Relaxed surfaces of LuZr2NbO8 (C2)

Miller indices refer to the conventional cell with roughly a = 11.8 Å, b = 5.1 Å, c = 10.2 Å, beta = 114.8°. A slab's termination, or an adsorbate's site, needn't be the most stable one. Unless it was free, the lattice is the bulk crystal's, which may come from another functional.

A (100) slab (4 Lu, 4 Nb, 32 O and 8 Zr atoms), relaxed in r2SCAN with the first 16 atoms held:
48
Lattice="5.1107 0 0 0 10.2067 0 0 0 25.2563" pbc="T T F"
Zr 2.714 0.031 11.291
Zr 0.085 2.579 11.305
Zr 2.641 5.175 11.318
Zr 0.159 7.724 11.332
O 3.736 1.5 12.28
O 1.456 3.768 12.297
O 3.844 6.566 12.281
O 1.628 8.81 12.265
O 1.163 1.191 12.981
O 4.021 4.04 12.959
O 1.291 6.289 12.973
O 4.174 9.14 12.991
Nb 0.107 5.145 13.903
Lu 2.613 2.612 13.981
Lu 2.721 7.715 13.981
Nb 0.107 0.078 14.059
O 1.582 1.502 7.713
O 3.741 3.692 7.706
O 1.547 6.6 7.683
O 3.782 8.771 7.694
Lu 0.131 0.04 8.673
Nb 2.662 2.601 8.707
Lu 0.088 5.142 8.677
Nb 2.663 7.682 8.656
O 3.877 1.396 9.595
O 1.437 3.781 9.603
O 3.822 6.486 9.593
O 1.514 8.899 9.587
O 1.255 6.318 10.348
O 1.294 1.208 10.371
O 4.004 3.964 10.36
O 4.111 9.088 10.359
O 4.171 6.3 14.937
O 4.015 1.192 14.967
O 1.179 4.03 14.951
O 1.299 9.142 14.95
O 1.452 1.447 15.754
O 3.746 3.734 15.772
O 1.602 6.603 15.785
O 3.86 8.875 15.762
Zr 2.659 0.058 16.652
Zr 0.074 2.625 16.67
Zr 2.663 5.161 16.691
Zr 0.139 7.697 16.658
O 3.958 1.3 17.591
O 1.312 3.939 17.59
O 4.025 6.375 17.582
O 1.356 9.032 17.584

A (31-2) slab (8 Lu, 8 Nb, 64 O and 16 Zr atoms), relaxed in r2SCAN with the first 42 atoms held:
96
Lattice="9.679 0 0 1.0863 9.6313 0 0 0 26.3495" pbc="T T F"
O 0.971 4.115 11.04
O 6.494 8.94 10.971
O 2.506 0.153 11.147
O 10.251 7.109 11.138
O 4.765 2.249 11.247
O 7.785 4.955 11.22
Nb 9.535 5.468 11.721
Zr 6.094 6.592 11.732
Lu 2.624 7.822 11.725
Nb 4.228 0.528 11.787
Zr 0.648 1.812 11.783
Lu 6.835 2.988 11.788
Zr 3.353 4.166 11.785
Zr 8.79 9.042 11.75
O 1.087 9.527 12.076
O 5.309 4.72 12.162
O 7.941 7.278 12.413
O 2.419 2.498 12.532
O 6.583 0.861 12.727
O 2.382 5.723 12.686
O 4.772 7.875 12.671
O 8.933 2.963 12.754
O 9.584 5.471 13.595
O 4.103 0.625 13.671
O 6.603 3.215 14.028
O 2.446 8.04 13.958
O 6.203 6.209 14.125
O 9.223 8.885 14.135
O 0.717 1.349 14.235
O 3.737 4.055 14.208
Nb 5.487 4.568 14.708
Zr 2.046 5.693 14.719
Lu 8.256 6.923 14.712
Zr 4.742 8.143 14.738
Zr 6.28 0.913 14.771
Lu 2.787 2.088 14.775
Zr 8.984 3.266 14.772
Nb 1.266 9.26 14.774
O 1.261 3.82 15.15
O 6.718 8.627 15.064
O 3.893 6.378 15.401
O 8.051 1.599 15.519
O 8.208 7.046 7.831
O 9.496 0.316 7.92
O 2.728 2.266 7.861
O 4.965 5.141 7.948
O 6.544 1.072 8.103
O 4.548 8.081 8.091
O 8.8 3.224 8.179
O 2.065 5.926 8.153
Nb 8.283 1.465 8.708
Nb 3.861 6.412 8.67
Lu 6.778 8.636 8.742
Lu 1.305 3.787 8.795
Zr 2.126 0.361 8.871
Zr 4.583 2.624 8.879
Zr 7.49 5.147 8.888
Zr 10.035 7.366 8.853
O 4.14 0.698 9.257
O 9.436 5.489 9.374
O 2.232 8.255 9.427
O 6.388 3.507 9.478
O 6.454 6.638 9.738
O 8.819 8.774 9.719
O 0.994 1.795 9.782
O 3.308 3.893 9.796
O 8.159 1.56 10.643
O 3.955 6.397 10.582
O 7.912 4.763 15.567
O 2.448 0.03 15.723
O 4.924 2.108 15.67
O 10.342 6.906 15.687
O 10.696 9.255 16.641
O 5.508 4.691 16.672
O 7.765 6.837 16.829
O 5.17 8.089 16.954
O 2.861 2.558 17.103
O 9.184 3.231 17.195
O 2.229 5.352 17.21
O 6.209 0.479 17.264
Zr 7.727 4.685 17.568
Lu 4.192 6.33 17.608
Lu 8.366 1.189 17.697
Zr 4.968 2.078 17.676
Zr 10.376 7.204 17.708
Zr 2.183 0.15 17.779
Nb 1.408 3.659 17.867
Nb 6.963 8.113 17.869
O 6.774 2.939 18.302
O 9.449 5.496 18.332
O 2.612 7.837 18.272
O 0.794 1.379 18.398
O 8.897 8.486 18.49
O 3.928 0.676 18.65
O 6.178 6.806 18.914
O 1.839 3.794 19.516
